Relaxed crystal structures

PbHfO3 (P4mm), relaxed in r2SCAN+rVV10:
{"group": "P4mm", "cell": {"a": 4.107, "c": 4.193}, "sites": [["Pb", "1a", 0, 0, 0], ["Hf", "1b", 0.5, 0.5, 0.5672], ["O", "1b", 0.5, 0.5, 0.0949], ["O", "2c", 0.5, 0, 0.6321]]}

PbGeO3 (R-3), relaxed in r2SCAN:
{"group": "R-3", "cell": {"a": 5.012, "c": 22.2}, "sites": [["Pb", "6c", 0, 0, 0.1013], ["Ge", "6c", 0, 0, 0.3333], ["O", "18f", 0.3754, 0, 0.0472]]}

PbSiO3 (R-3), relaxed in r2SCAN+rVV10:
{"group": "R-3", "cell": {"a": 4.756, "c": 21.597}, "sites": [["Pb", "6c", 0, 0, 0.104], ["Si", "6c", 0, 0, 0.3333], ["O", "18f", 0.381, -0.0001, 0.0455]]}

Pb2GeSiO6 (R3), relaxed in r2SCAN+rVV10:
{"group": "R3", "cell": {"a": 4.887, "c": 21.112}, "sites": [["Pb", "3a", 0, 0, 0.106], ["Pb", "3a", 0, 0, 0.8938], ["Si", "3a", 0, 0, 0.3332], ["Ge", "3a", 0, 0, 0.6665], ["O", "9b", 0.3714, -0.014, 0.0478], ["O", "9b", -0.3853, -0.0139, -0.0481]]}

Pb2AlAsO6 (R3), relaxed in r2SCAN+rVV10:
{"group": "R3", "cell": {"a": 4.951, "c": 20.881}, "sites": [["Pb", "3a", 0, 0, 0.107], ["Pb", "3a", 0, 0, 0.8928], ["As", "3a", 0, 0, 0.3332], ["Al", "3a", 0, 0, 0.6665], ["O", "9b", 0.3728, -0.0086, 0.0491], ["O", "9b", -0.3813, -0.0085, -0.0494]]}

PbGeO3 (P-31c), relaxed in r2SCAN+rVV10:
{"group": "P-31c", "cell": {"a": 5.007, "c": 13.828}, "sites": [["Pb", "4f", "1/3", "2/3", 0.4123], ["Ge", "2a", 0, 0, 0.25], ["Ge", "2d", "2/3", "1/3", 0.25], ["O", "12i", 0.7093, 0.6667, 0.3258]]}

Pb2AlSbO6 (R3), relaxed in r2SCAN+rVV10:
{"group": "R3", "cell": {"a": 5.14, "c": 20.322}, "sites": [["Pb", "3a", 0, 0, 0.1105], ["Pb", "3a", 0, 0, 0.8894], ["Sb", "3a", 0, 0, 0.3335], ["Al", "3a", 0, 0, 0.6666], ["O", "9b", 0.3759, 0.01, 0.0527], ["O", "9b", -0.3659, 0.0099, -0.0526]]}
